Relaxed point defects in Ag2CdSiTeSe3 (Cm)

Each is one defect in a periodic cell, named by the atoms that it adds and removes. Nearby atoms may have rearranged, and its site needn't be the most stable one. Unless it was free, the lattice is the bulk crystal's, which may come from another functional.

One interstitial H atom (Ag12Cd6HSe18Si6Te6, charge +1), loosely relaxed in r2SCAN+rVV10:
49
Lattice="8.3615 -4.1361 -6.0269 4.3177 -8.2721 6.0963 -4.3177 -8.2721 -6.0963" pbc="T T T"
Cd 6.013 -12.379 -9.307
Se 4.282 -8.26 -7.86
Te 3.813 -12.361 -7.605
Ag 4.098 -14.68 -6.189
Ag -0.003 -10.527 -6.065
Ag 4.284 -10.128 -6.039
Ag 4.312 -6.391 -6.034
Ag 8.344 -14.799 -5.391
Se -2.173 -10.564 -4.585
Se 2.092 -10.077 -4.574
Se 2.103 -6.389 -4.576
Se -2.121 -5.917 -4.572
Se 6.357 -18.819 -4.529
Se 2.075 -14.685 -4.508
Se 6.071 -14.208 -4.465
Se 6.307 -10.569 -4.472
Se 6.367 -5.943 -4.52
Si 2.084 -8.228 -3.257
Si 6.219 -4.105 -3.158
Cd 6.246 -16.544 -3.083
Cd 2.117 -12.386 -3.145
Si 6.194 -12.384 -3.077
Cd 6.275 -8.232 -3.112
Si 10.411 -8.221 -3.099
Cd 2.031 -4.084 -3.139
Cd 10.498 -12.345 -2.997
Se 0.119 -8.127 -1.928
Se 8.59 -8.36 -1.757
Se 4.365 -4.085 -1.841
Se 4.361 -12.335 -1.729
Te -0.251 -12.217 -1.616
Te 3.924 -8.175 -1.553
Te 3.92 -16.539 -1.515
Te 8.144 -12.409 -1.485
H 0.16 -9.619 -1.537
Te -0.255 -4.243 -1.513
Ag 0.106 -1.915 -0.107
Ag 0.132 -14.439 -0.049
Ag 4.338 -14.285 -0.007
Ag 4.331 -10.394 -0.005
Ag 4.382 -5.914 0.003
Ag 8.542 -10.207 0.146
Ag 0.155 -6.428 0.179
Se 6.356 -10.046 1.585
Se 2.269 -5.929 1.585
Se 2.284 -10.55 1.652
Si 2.115 -12.418 2.982
Si 6.286 -8.23 2.982
Se 4.464 -8.179 4.354

One interstitial H atom (Ag12Cd6HSe18Si6Te6, charge -1), loosely relaxed in r2SCAN+rVV10:
49
Lattice="8.3615 -4.1361 -6.0269 4.3177 -8.2721 6.0963 -4.3177 -8.2721 -6.0963" pbc="T T T"
Se 4.245 -8.275 -7.864
Te 3.822 -12.413 -7.589
Ag 0.136 -10.544 -6.074
Ag 4.319 -14.614 -5.963
Ag 4.331 -10.161 -6.044
Ag 4.295 -6.389 -6.029
Se -2.106 -10.521 -4.654
Se -2.168 -5.954 -4.57
Se 6.398 -18.862 -4.504
Se 2.132 -14.704 -4.487
Se 6.411 -14.221 -4.501
Se 6.36 -10.568 -4.468
Se 2.155 -10.114 -4.514
Se 2.085 -6.438 -4.539
Se 6.35 -5.987 -4.485
H 8.482 -8.28 -4.439
Si 9.683 -8.282 -3.569
Cd -2.267 -8.286 -3.21
Si 1.927 -8.277 -3.17
Cd 6.228 -16.537 -3.128
Si 10.414 -16.546 -3.103
Si 6.183 -12.407 -3.118
Cd 10.427 -12.387 -3.079
Cd 1.957 -4.15 -3.099
Si 6.209 -4.144 -3.134
Cd 1.818 -12.395 -3.009
Cd 6.2 -8.275 -2.979
Se 0.065 -8.343 -1.874
Te -0.622 -12.382 -1.758
Se 4.298 -12.429 -1.835
Se 4.343 -4.133 -1.821
Se 8.465 -8.279 -1.603
Te 3.907 -16.565 -1.54
Te 8.114 -12.405 -1.472
Te 3.824 -8.255 -1.499
Te -0.359 -4.168 -1.519
Ag 0.142 -14.389 -0.138
Ag 0.178 -10.377 -0.128
Ag 0.15 -1.822 -0.07
Ag 4.332 -14.292 0.018
Ag 4.308 -10.558 -0.004
Ag 0.167 -6.527 -0.033
Ag 4.452 -5.99 0.017
Ag 8.592 -10.215 0.166
Se 2.223 -6.046 1.463
Se 2.164 -10.573 1.561
Se 6.356 -10.118 1.576
Si 6.261 -8.275 2.946
Se 4.417 -8.195 4.269

One interstitial H atom (Ag12Cd6HSe18Si6Te6, atomic moments summing to 0.7 μB), loosely relaxed in r2SCAN+rVV10:
49
Lattice="8.3615 -4.1361 -6.0269 4.3177 -8.2721 6.0963 -4.3177 -8.2721 -6.0963" pbc="T T T"
Se 4.249 -8.412 -7.848
Te 3.835 -12.479 -7.66
Ag 4.206 -14.735 -6.078
Ag 4.275 -6.464 -6.139
Ag 0.297 -10.703 -6.036
Ag 8.344 -10.535 -6.034
Ag 3.954 -10.321 -5.957
Se 2.075 -6.334 -4.66
Se -2.068 -10.628 -4.635
Se -2.185 -5.98 -4.607
Se 6.301 -5.991 -4.557
Se 6.291 -18.876 -4.494
Se 6.267 -14.292 -4.503
Se 6.189 -10.638 -4.549
Se 2.13 -14.634 -4.44
Se 2.017 -9.811 -4.358
Cd 1.973 -12.153 -3.243
Cd -2.225 -8.309 -3.249
Cd 6.257 -8.311 -3.178
Cd 1.989 -4.08 -3.244
Cd 6.229 -16.566 -3.054
Si 10.39 -16.583 -3.114
Si 6.178 -12.44 -3.149
Si 6.187 -4.182 -3.147
Si 1.949 -7.581 -2.72
Se 4.305 -12.457 -1.832
Se -0.012 -8.343 -1.757
Se 8.575 -8.317 -1.832
H 1.96 -6.394 -1.828
Se 4.326 -4.204 -1.809
Te -0.321 -12.462 -1.607
Te -0.323 -4.144 -1.606
Te 3.892 -16.67 -1.477
Te 8.135 -12.442 -1.549
Te 4.046 -8.373 -1.458
Ag 4.271 -14.347 -0.058
Ag 0.054 -14.712 -0.039
Ag 0.074 -10.262 0.01
Ag 8.589 -10.195 0.002
Ag 4.426 -6.088 0.029
Ag 0.148 -1.925 -0.001
Ag 4.335 -10.689 0.052
Se 2.148 -5.975 1.445
Se 2.15 -10.613 1.534
Se 6.414 -10.026 1.517
Cd 2.087 -8.252 2.874
Si 2.064 -4.16 2.859
Si 6.286 -8.237 2.953
Se 4.406 -8.319 4.248

One interstitial B atom (Ag12BCd6Se18Si6Te6, charge +3), loosely relaxed in r2SCAN+rVV10:
49
Lattice="8.3615 -4.1361 -6.0269 4.3177 -8.2721 6.0963 -4.3177 -8.2721 -6.0963" pbc="T T T"
Cd 6.05 -12.334 -9.113
Se 4.165 -8.064 -7.894
Te 3.731 -12.515 -7.578
Ag -0.456 -10.683 -6.645
Ag 3.856 -10.112 -6.423
Ag 4.389 -14.794 -6.11
Ag 4.341 -6.444 -5.894
Se 6.507 -5.75 -4.729
Se 2.185 -14.823 -4.636
Se 6.37 -14.125 -4.602
Se 2.108 -6.414 -4.517
Se -2.347 -5.938 -4.515
Se 6.296 -18.776 -4.436
Se -1.794 -10.537 -4.426
Se 5.763 -10.434 -4.297
Se 2.337 -10.188 -4.174
Cd 6.23 -16.423 -3.192
Cd 6.397 -7.864 -3.225
Si 6.167 -4.106 -3.156
Si 10.344 -16.508 -3.087
Cd 1.719 -12.807 -3.058
Si 6.218 -12.427 -3.13
Si 1.939 -8.15 -3.066
Cd 1.827 -4.093 -3.075
Cd 10.363 -12.491 -3.037
B 4.086 -10.388 -3.04
Se 4.205 -12.167 -1.924
Se 8.58 -8.317 -1.86
Se 4.272 -4.519 -1.93
Se 0.092 -8.185 -1.775
Te 3.959 -16.442 -1.567
Te 4.05 -8.501 -1.638
Te -0.461 -3.848 -1.481
Te -0.436 -12.516 -1.415
Te 8.049 -12.464 -1.447
Ag 0.419 -6.074 -0.32
Ag 0.17 -10.186 -0.145
Ag 8.708 -10.192 -0.06
Ag -0.006 -14.894 -0.02
Ag 0.592 -1.606 0.133
Ag 4.34 -5.972 0.208
Ag 4.172 -14.558 0.377
Ag 4.429 -10.808 0.432
Se 2.115 -10.576 1.51
Se 6.598 -10.148 1.576
Se 2.13 -6.047 1.57
Si 6.307 -8.316 2.915
Si 2.102 -4.16 2.896
Se 4.432 -8.349 4.172

One interstitial B atom (Ag12BCd6Se18Si6Te6, charge +1), loosely relaxed in r2SCAN+rVV10:
49
Lattice="8.3615 -4.1361 -6.0269 4.3177 -8.2721 6.0963 -4.3177 -8.2721 -6.0963" pbc="T T T"
Si 2.054 -12.306 -9.059
Cd 6.131 -12.291 -9.103
Se 4.183 -8.309 -8.526
Te 3.932 -11.951 -7.391
B 5.224 -8.173 -6.854
Ag 4.239 -14.392 -6.288
Ag -0.018 -10.664 -5.842
Ag 4.116 -6.791 -5.588
Ag 4.228 -9.548 -5.494
Se 6.281 -14.252 -4.593
Se 6.297 -18.876 -4.512
Se 2.223 -14.745 -4.475
Se 6.401 -10.648 -4.407
Se -2.193 -10.549 -4.391
Se 6.351 -5.85 -4.353
Se 2.003 -10.075 -4.303
Se 1.892 -6.338 -4.317
Cd 5.859 -16.53 -3.346
Cd 2.619 -4.042 -3.266
Si 6.27 -12.505 -3.108
Cd 10.37 -12.519 -3.145
Cd 6.231 -8.26 -3.092
Cd 1.967 -12.485 -3.022
Si 10.342 -8.278 -2.989
Si 1.903 -8.223 -2.955
Se 4.393 -12.453 -1.825
Se 0.051 -8.18 -1.653
Se 8.511 -8.296 -1.626
Se 4.555 -4.218 -1.574
Te 3.847 -16.775 -1.466
Te -0.374 -12.534 -1.481
Te 3.926 -8.099 -1.471
Te -0.972 -3.995 -1.451
Te 8.162 -12.825 -1.414
Ag 4.562 -14.46 -0.236
Ag 8.61 -10.467 -0.151
Ag 4.588 -10.446 -0.226
Ag 0.105 -10.244 -0.058
Ag 0.101 -6.11 -0.076
Ag 0.102 -14.885 -0.021
Ag 0.139 -1.769 0.123
Ag 4.324 -6.059 0.395
Se 2.321 -14.36 1.25
Se 2.343 -10.537 1.222
Se 6.468 -10.118 1.523
Se 2.049 -5.954 1.625
Si 2.065 -12.438 2.407
Si 6.29 -8.311 2.957
Se 4.381 -8.412 4.184

One interstitial B atom (Ag12BCd6Se18Si6Te6, charge +2, atomic moments summing to 0.5 μB), loosely relaxed in r2SCAN+rVV10:
49
Lattice="8.3615 -4.1361 -6.0269 4.3177 -8.2721 6.0963 -4.3177 -8.2721 -6.0963" pbc="T T T"
Cd 6.103 -12.464 -9.192
Se 4.155 -8.52 -7.85
Te 3.765 -12.529 -7.629
Ag 4.18 -14.948 -6.345
Ag 0.017 -10.423 -6.279
Ag 8.384 -18.889 -5.966
Ag 4.403 -10.381 -5.976
Ag 4.207 -6.71 -6.013
Se 6.2 -14.294 -4.671
Se 2.236 -14.788 -4.572
Se -2.051 -10.637 -4.583
Se 2.051 -10.099 -4.631
Se -2.185 -6.015 -4.555
Se 6.249 -5.743 -4.621
Se 6.226 -18.704 -4.473
Se 2.113 -6.367 -4.454
Se 6.174 -10.492 -4.105
Cd 2.059 -12.431 -3.271
Si 6.314 -12.609 -3.192
Si 1.878 -8.296 -3.246
Si 10.294 -16.612 -3.107
Si 6.113 -3.996 -3.144
Cd 6.172 -16.436 -3.045
Cd 1.84 -4.128 -2.919
Cd 6.599 -7.345 -2.638
B 5.027 -10.327 -2.434
Se 4.422 -12.192 -1.853
Se 8.694 -8.679 -1.879
Se 0.093 -8.22 -1.835
Se 4.291 -4.223 -1.759
Te -0.229 -12.575 -1.681
Te 4.106 -8.517 -1.703
Te 8.183 -12.682 -1.514
Te -0.541 -3.873 -1.475
Te 3.903 -16.291 -1.414
Ag -0.09 -10.277 -0.274
Ag 0.316 -6.115 -0.308
Ag 8.457 -10.495 0.064
Ag 4.493 -6.033 0.095
Ag 4.365 -14.007 0.177
Ag 0.224 -1.617 0.161
Ag 4.149 -10.076 0.697
Se 2.213 -6.098 1.418
Se 1.844 -10.666 1.495
Se 6.464 -10.137 1.705
Si 2.164 -4.239 2.801
Cd 2.113 -8.364 2.892
Si 6.341 -8.252 3.003
Se 4.433 -8.268 4.229

One interstitial F atom (Ag12Cd6FSe18Si6Te6, charge -1), loosely relaxed in r2SCAN+rVV10:
49
Lattice="8.3615 -4.1361 -6.0269 4.3177 -8.2721 6.0963 -4.3177 -8.2721 -6.0963" pbc="T T T"
Se 4.262 -8.293 -7.887
Te 3.808 -12.375 -7.599
Ag 0.14 -10.525 -6.131
Ag 4.339 -14.567 -6.009
Ag 4.365 -10.135 -6.013
Ag 4.319 -6.436 -6.032
Se -2.041 -10.496 -4.625
Se 2.106 -6.435 -4.551
Se -2.163 -5.955 -4.606
Se 6.396 -18.846 -4.509
Se 2.148 -14.704 -4.529
Se 6.408 -14.248 -4.507
Se 6.399 -10.605 -4.486
Se 2.156 -10.112 -4.548
Se 6.367 -5.958 -4.5
F 8.47 -8.262 -4.401
Si 9.88 -8.275 -3.458
Cd -2.268 -8.256 -3.205
Si 1.952 -8.28 -3.193
Cd 6.23 -16.543 -3.118
Cd 1.849 -12.404 -3.078
Si 6.186 -12.424 -3.137
Cd 10.406 -12.415 -3.123
Cd 1.953 -4.14 -3.119
Si 6.201 -4.135 -3.15
Cd 6.279 -8.281 -3.012
Se 4.3 -12.422 -1.854
Se 0.092 -8.326 -1.894
Te -0.578 -12.409 -1.766
Se 4.337 -4.138 -1.836
Te 3.895 -16.536 -1.553
Se 8.525 -8.287 -1.573
Te -0.359 -4.117 -1.551
Te 8.117 -12.45 -1.493
Te 3.872 -8.276 -1.549
Ag 0.145 -10.338 -0.153
Ag 0.126 -14.482 -0.147
Ag 0.218 -6.496 -0.083
Ag 4.357 -14.262 0.017
Ag 4.326 -10.557 -0.006
Ag 4.46 -6.021 -0.023
Ag 0.225 -1.736 -0.038
Ag 8.614 -10.266 0.12
Se 2.154 -10.583 1.508
Se 6.386 -10.121 1.545
Se 2.263 -6.055 1.462
Si 2.063 -12.411 2.892
Si 6.273 -8.274 2.909
Se 4.413 -8.221 4.209

One interstitial F atom (Ag12Cd6FSe18Si6Te6, charge +1), loosely relaxed in r2SCAN+rVV10:
49
Lattice="8.3615 -4.1361 -6.0269 4.3177 -8.2721 6.0963 -4.3177 -8.2721 -6.0963" pbc="T T T"
Cd 6.083 -12.827 -8.989
Se 4.315 -8.288 -7.851
Te 3.728 -12.385 -7.562
Ag 4.671 -6.245 -6.308
Ag 4.224 -14.718 -6.185
Ag -0.164 -10.537 -6.05
Ag 4.027 -10.125 -6.039
Ag 8.333 -10.291 -5.612
Ag 8.459 -14.203 -5.131
Se 2.387 -6.292 -4.865
Se -2.39 -10.746 -4.711
Se 2.096 -14.637 -4.58
Se 1.904 -9.933 -4.557
Se 6.34 -18.816 -4.536
Se 6.076 -10.654 -4.5
Se 6.447 -5.974 -4.475
Se 6.059 -14.317 -4.332
Se -1.961 -6.251 -4.337
Si 2.091 -7.976 -3.387
Cd 2.038 -4.137 -3.292
Cd 2.024 -12.308 -3.231
Si 10.287 -8.386 -3.24
Si 6.195 -4.118 -3.162
Cd 6.17 -8.309 -3.116
Si -2.166 -4.345 -3.079
Cd 6.202 -16.633 -2.951
Cd 10.369 -12.587 -3.044
Si 6.062 -12.433 -3.043
F 0.77 -7.44 -2.59
Se 4.316 -4.037 -1.892
Se 8.521 -8.384 -1.817
Se 4.217 -12.385 -1.712
Te -0.396 -12.276 -1.627
Se -0.167 -9.728 -1.648
Te 3.831 -8.122 -1.588
Te 3.806 -16.523 -1.483
Te 8.053 -12.275 -1.5
Te -0.165 -4.267 -1.536
Ag -0.093 -1.776 -0.383
Ag 4.332 -10.365 -0.119
Ag 4.377 -5.864 -0.043
Ag 4.397 -14.298 0.07
Ag 8.499 -10.079 0.224
Ag 0.298 -14.688 0.265
Se 2.252 -6.137 1.542
Se 2.375 -10.775 1.648
Se 6.268 -9.993 1.582
Si 6.238 -8.149 2.944
Se 4.355 -7.939 4.26

One interstitial F atom (Ag12Cd6FSe18Si6Te6, atomic moments summing to 0.7 μB), loosely relaxed in r2SCAN+rVV10:
49
Lattice="8.3615 -4.1361 -6.0269 4.3177 -8.2721 6.0963 -4.3177 -8.2721 -6.0963" pbc="T T T"
Cd 6.217 -12.612 -8.839
Se 4.361 -8.333 -7.835
Te 3.73 -12.369 -7.532
Ag 4.865 -6.242 -6.403
Ag -0.215 -10.6 -6.159
Ag 4.101 -14.668 -6.064
Ag 8.215 -11.152 -6.017
Ag 4.158 -10.156 -5.942
Ag 8.412 -14.251 -5.067
Se 2.515 -6.264 -5.072
Se 1.894 -9.978 -4.642
Se 6.358 -18.807 -4.508
Se 1.965 -14.617 -4.452
Se -2.218 -10.644 -4.481
Se -2.063 -6.211 -4.462
Se 6.549 -5.941 -4.501
Se 6.209 -10.543 -4.413
Se 5.998 -14.277 -4.276
Si 2.09 -7.959 -3.624
Cd 2.006 -4.201 -3.363
F 0.649 -7.331 -3.162
Si 6.214 -4.113 -3.156
Cd 10.42 -12.463 -3.069
Cd 1.872 -12.236 -3.074
Si 10.328 -8.358 -3.079
Si -2.135 -4.373 -3.106
Si 6.039 -12.359 -3.024
Cd 6.147 -8.18 -3.044
Cd 6.237 -16.63 -2.924
Se 4.296 -4.141 -1.928
Se 4.187 -12.294 -1.699
Se 8.488 -8.316 -1.722
Te 3.694 -8.032 -1.671
Te 3.812 -16.516 -1.485
Te -0.435 -12.34 -1.451
Te 8.068 -12.274 -1.515
Te -0.139 -4.56 -1.527
Se -0.022 -9.128 -1.394
Ag 0.25 -2.188 -0.261
Ag 4.272 -10.228 -0.138
Ag 0.22 -14.609 0.013
Ag 4.41 -14.239 0.049
Ag 4.233 -5.849 0.103
Ag 8.528 -10.094 0.223
Se 2.013 -6.021 1.529
Se 6.262 -10.014 1.555
Se 2.373 -10.753 1.691
Si 6.193 -8.212 2.98
Se 4.369 -8.299 4.369

One interstitial C atom (Ag12CCd6Se18Si6Te6, charge +2), loosely relaxed in r2SCAN+rVV10:
49
Lattice="8.3615 -4.1361 -6.0269 4.3177 -8.2721 6.0963 -4.3177 -8.2721 -6.0963" pbc="T T T"
Cd 5.556 -12.359 -9.59
Se 4.264 -8.35 -7.889
Te 3.691 -12.353 -7.562
Ag 4.098 -14.677 -6.173
Ag 4.25 -6.482 -6.08
Ag 0.096 -10.436 -6.031
Ag 4.324 -10.136 -5.957
Ag 8.378 -14.841 -5.331
Se -2.127 -10.584 -4.583
Se 6.473 -10.579 -4.576
Se -2.015 -5.946 -4.594
Se 6.315 -18.834 -4.525
Se 2.049 -14.651 -4.502
Se 6.061 -14.275 -4.456
Se 2.128 -9.994 -4.491
Se 2.109 -6.324 -4.547
Se 6.28 -5.925 -4.524
Cd 2.092 -12.344 -3.152
Si 10.34 -8.303 -3.154
Cd 6.309 -8.243 -3.171
Si 2.111 -8.125 -3.159
Si 10.468 -16.598 -3.05
Si 6.252 -12.389 -3.146
Si 6.11 -4.105 -3.13
Cd 1.994 -4.04 -3.118
Cd 6.181 -16.605 -3.032
C 0.651 -8.055 -2.036
Se 4.404 -12.239 -1.829
Se 4.291 -4.031 -1.782
Se 8.567 -8.36 -1.748
Te -0.305 -12.36 -1.622
Te 3.869 -16.475 -1.464
Te 8.163 -12.467 -1.518
Se -0.642 -9.132 -1.55
Te 4.007 -8.112 -1.529
Te -0.28 -4.248 -1.473
Ag -0.055 -6.807 -0.407
Ag 4.453 -14.169 -0.102
Ag 0.167 -14.61 0.049
Ag 4.376 -10.354 -0.029
Ag 0.094 -1.895 -0.002
Ag 8.516 -10.263 0.1
Ag 4.296 -5.865 0.093
Se 2.039 -5.952 1.435
Se 2.339 -10.599 1.646
Se 6.373 -10.023 1.598
Cd 2.122 -8.184 2.944
Si 6.273 -8.201 2.983
Se 4.418 -8.221 4.323

One interstitial C atom (Ag12CCd6Se18Si6Te6), loosely relaxed in r2SCAN+rVV10:
49
Lattice="8.3615 -4.1361 -6.0269 4.3177 -8.2721 6.0963 -4.3177 -8.2721 -6.0963" pbc="T T T"
Te 4.103 -12.433 -7.935
Se 4.313 -8.292 -7.866
Ag 4.211 -10.338 -6.206
Ag 4.109 -14.487 -6.123
Ag 0.003 -10.618 -6.055
Ag 4.304 -6.381 -6.116
Ag 8.403 -10.202 -5.557
Ag 8.441 -14.513 -5.531
Se -2.245 -10.725 -4.703
Se 2.107 -10.137 -4.617
Se 2.14 -6.457 -4.611
Se 6.309 -18.845 -4.534
Se 2.053 -14.701 -4.484
Se 6.313 -6.011 -4.524
Se 6.115 -14.246 -4.409
Se 6.113 -10.528 -4.379
Cd -1.834 -8.292 -3.661
Si 1.857 -8.293 -3.264
Cd 2.145 -4.179 -3.17
Si 6.304 -4.153 -3.174
Cd 2.01 -12.364 -3.123
Si 10.389 -8.228 -3.053
Cd 6.266 -16.597 -3.047
Si 6.121 -12.396 -3.049
Cd 10.45 -12.414 -2.986
Cd 6.133 -8.203 -2.963
C 0.155 -8.287 -2.636
Se 4.465 -4.165 -1.829
Se 4.29 -12.423 -1.71
Se 8.54 -8.259 -1.723
Te -0.213 -4.311 -1.623
Te 3.902 -16.605 -1.506
Te 8.087 -12.377 -1.466
Te -0.313 -12.212 -1.548
Te 3.714 -8.216 -1.512
Se -0.456 -8.235 -0.955
Ag -0.004 -14.522 -0.131
Ag 4.368 -10.426 -0.058
Ag -0.019 -2.025 -0.149
Ag 4.356 -14.369 0.041
Ag 4.346 -5.996 0.032
Ag 8.529 -10.126 0.106
Se 2.102 -14.122 1.373
Se 6.358 -10.097 1.59
Se 2.33 -10.562 1.66
Se 2.279 -5.97 1.689
Si 2.108 -12.458 2.92
Si 6.284 -8.273 2.973
Se 4.453 -8.263 4.338

One interstitial C atom (Ag12CCd6Se18Si6Te6, charge -2), loosely relaxed in r2SCAN+rVV10:
49
Lattice="8.3615 -4.1361 -6.0269 4.3177 -8.2721 6.0963 -4.3177 -8.2721 -6.0963" pbc="T T T"
Cd 5.678 -11.27 -8.54
Se 4.151 -8.264 -7.859
Te 3.463 -12.622 -7.467
Ag 8.022 -18.673 -6.347
Ag 8.204 -6.6 -6.185
Ag 4.361 -10.307 -6.115
Ag 4.083 -6.303 -6.149
Ag 4.336 -14.923 -5.767
Ag -0.006 -10.155 -5.816
Ag -0.398 -7.265 -4.919
Se -2.371 -10.719 -4.764
Se 6.558 -14.138 -4.663
Se 6.548 -10.616 -4.691
Se 6.15 -5.814 -4.601
Se 2.02 -14.738 -4.453
Se 2.277 -10.049 -4.509
Se 2.069 -6.464 -4.486
Se 6.183 -18.765 -4.446
Cd 6.455 -8.236 -3.394
Si 10.294 -16.434 -3.17
Cd 6.17 -16.348 -3.191
Si 6.202 -12.368 -3.225
Cd 2.087 -12.322 -3.091
Cd 1.864 -4.187 -3.089
Si 5.967 -4.07 -3.09
Si 2.183 -8.247 -2.961
Cd 10.516 -12.24 -2.796
Se -0.755 -8.807 -2.745
Se 4.438 -12.642 -1.818
C 0.838 -8.337 -1.794
Se 8.631 -8.203 -1.832
Se 4.142 -3.899 -1.725
Te -0.309 -12.156 -1.584
Te 4.305 -8.253 -1.593
Te -0.534 -4.685 -1.626
Te 3.904 -16.335 -1.526
Te 8.063 -12.268 -1.487
Ag 1.163 -9.81 -0.292
Ag 4.24 -10.614 -0.183
Ag 0.732 -6.948 -0.177
Ag 4.365 -5.939 -0.116
Ag 8.418 -9.957 0.111
Se 1.773 -13.892 1.278
Se 6.253 -10.109 1.622
Se 2.322 -6.041 1.626
Se 2.386 -10.363 1.806
Si 2.114 -4.093 2.822
Si 6.236 -8.298 3.03
Se 4.494 -8.463 4.515

One interstitial C atom (Ag12CCd6Se18Si6Te6, charge -1, atomic moments summing to 0.6 μB), loosely relaxed in r2SCAN+rVV10:
49
Lattice="8.3615 -4.1361 -6.0269 4.3177 -8.2721 6.0963 -4.3177 -8.2721 -6.0963" pbc="T T T"
Se 4.171 -8.29 -7.94
Te 3.926 -12.587 -7.775
Se 4.816 -16.542 -6.622
Ag 4.359 -10.322 -6.288
Ag 0.169 -10.42 -6.212
Ag 4.236 -6.302 -6.23
Ag 8.316 -14.259 -6.063
Ag 3.745 -14.324 -5.721
Se -2.067 -10.613 -4.828
Se 2.226 -10.105 -4.705
Se 6.191 -18.916 -4.591
Se 6.169 -14.175 -4.565
Se 2.12 -6.426 -4.626
Se -2.283 -5.966 -4.632
Se 6.239 -6.021 -4.572
Se 6.283 -10.591 -4.546
Se 1.65 -14.742 -4.39
Cd -2.091 -8.374 -3.357
Cd 6.199 -16.556 -3.287
Si 2.132 -8.299 -3.303
Si 10.352 -16.555 -3.16
Si 6.201 -12.393 -3.153
Cd 2.089 -12.327 -3.175
Si 6.232 -4.185 -3.229
Cd 6.836 -8.292 -3.108
Cd 1.999 -4.252 -3.035
C 8.867 -8.27 -2.375
Se 0.256 -8.347 -2.006
Se 4.37 -12.481 -1.793
Te 4.181 -8.373 -1.835
Se 4.411 -4.109 -1.844
Te 3.884 -16.49 -1.652
Te -0.302 -12.287 -1.745
Te 8.182 -12.279 -1.596
Te -0.424 -4.328 -1.569
Ag 4.262 -6.177 -0.292
Ag -0.061 -14.442 -0.124
Ag 4.027 -10.477 -0.125
Ag 0.028 -2.089 -0.055
Ag 0.052 -6.675 -0.019
Ag 4.261 -14.35 0.093
Ag 8.054 -10.441 0.377
Se 2.188 -5.984 1.316
Se 2.022 -10.543 1.546
Se 5.943 -10.201 1.729
Si 2.033 -4.135 2.706
Cd 2.167 -8.154 2.879
Si 6.129 -8.319 3.018
Se 4.338 -8.295 4.429

One interstitial C atom (Ag12CCd6Se18Si6Te6, charge +1, atomic moments summing to 0.6 μB), loosely relaxed in r2SCAN+rVV10:
49
Lattice="8.3615 -4.1361 -6.0269 4.3177 -8.2721 6.0963 -4.3177 -8.2721 -6.0963" pbc="T T T"
Cd 5.76 -12.473 -9.451
Se 4.25 -8.343 -7.876
Te 3.709 -12.323 -7.588
Ag 4.104 -14.636 -6.184
Ag 4.288 -6.454 -6.086
Ag 0.097 -10.498 -6.033
Ag 4.306 -10.121 -5.925
Ag 8.319 -14.838 -5.346
Se -2.188 -10.644 -4.688
Se 6.448 -10.622 -4.565
Se 2.129 -6.313 -4.562
Se -2.071 -5.999 -4.569
Se 6.293 -18.828 -4.531
Se 2.054 -14.637 -4.503
Se 2.101 -9.955 -4.484
Se 6.32 -5.926 -4.536
Se 6.017 -14.313 -4.386
Cd 2.092 -12.31 -3.159
Cd 6.353 -8.276 -3.207
Si 10.363 -8.303 -3.193
Si 10.44 -16.616 -3.066
Si 6.211 -12.41 -3.119
Si 2.111 -8.086 -3.126
Si 6.125 -4.112 -3.146
Cd 1.982 -4.037 -3.135
Cd 6.155 -16.636 -2.983
C 0.801 -8.034 -1.858
Se 4.375 -12.261 -1.78
Se 8.599 -8.325 -1.772
Se 4.292 -4.054 -1.807
Te -0.315 -12.329 -1.661
Te 4.102 -8.123 -1.589
Te 8.152 -12.454 -1.524
Se -0.629 -9.054 -1.501
Te -0.309 -4.237 -1.517
Te 3.823 -16.508 -1.442
Ag 0.045 -6.72 -0.333
Ag 4.41 -14.208 -0.053
Ag 0.056 -1.876 -0.117
Ag 0.134 -14.542 0.02
Ag 4.357 -10.334 -0.026
Ag 8.508 -10.224 0.067
Ag 4.299 -5.904 0.068
Se 2.064 -5.985 1.444
Se 2.293 -10.629 1.611
Se 6.366 -10.008 1.59
Cd 2.092 -8.236 2.915
Si 6.256 -8.187 2.978
Se 4.387 -8.175 4.29

One interstitial Al atom (Ag12AlCd6Se18Si6Te6, charge +3), loosely relaxed in r2SCAN+rVV10:
49
Lattice="8.3615 -4.1361 -6.0269 4.3177 -8.2721 6.0963 -4.3177 -8.2721 -6.0963" pbc="T T T"
Se 4.167 -8.026 -7.947
Te 3.831 -12.404 -7.632
Ag 4.019 -10.008 -6.334
Ag 0.244 -10.497 -6.099
Ag 3.933 -14.438 -5.817
Ag 4.317 -6.608 -5.789
Se 6.217 -14.243 -4.602
Se -1.99 -10.581 -4.629
Se 6.413 -5.839 -4.557
Se 6.284 -18.797 -4.533
Se 2.199 -10.084 -4.477
Se 2.093 -6.395 -4.48
Se -2.202 -5.966 -4.549
Se 1.817 -14.649 -4.404
Se 6.268 -10.531 -4.332
Si -2.17 -12.277 -3.163
Cd -2.263 -8.277 -3.233
Si 10.37 -16.562 -3.106
Cd 6.126 -16.534 -3.139
Si 6.062 -12.544 -3.115
Si 1.924 -8.237 -3.138
Cd 1.944 -4.078 -3.09
Si 6.163 -4.047 -3.126
Cd 1.915 -12.323 -3.043
Al 8.294 -10.275 -3.044
Cd 5.818 -7.839 -3.014
Se 0.035 -8.293 -1.884
Se 8.469 -8.165 -1.883
Se 4.28 -12.517 -1.76
Se 4.317 -4.097 -1.802
Te 3.887 -16.532 -1.495
Te 8.15 -12.436 -1.549
Te -0.392 -4.1 -1.534
Te -0.392 -12.297 -1.435
Te 3.723 -8.431 -1.367
Ag 4.474 -6.122 -0.248
Ag -0.045 -6.409 -0.113
Ag 0.078 -14.569 0
Ag 8.541 -10.083 0.03
Ag 0.26 -1.927 0.011
Ag 4.313 -14.347 0.139
Ag 4.459 -10.741 0.099
Ag 0.106 -9.982 0.079
Se 2.188 -10.674 1.441
Se 6.425 -10.057 1.591
Se 1.993 -6.02 1.705
Cd 2.316 -8.594 3.002
Si 6.264 -8.257 3.003
Se 4.465 -8.258 4.403
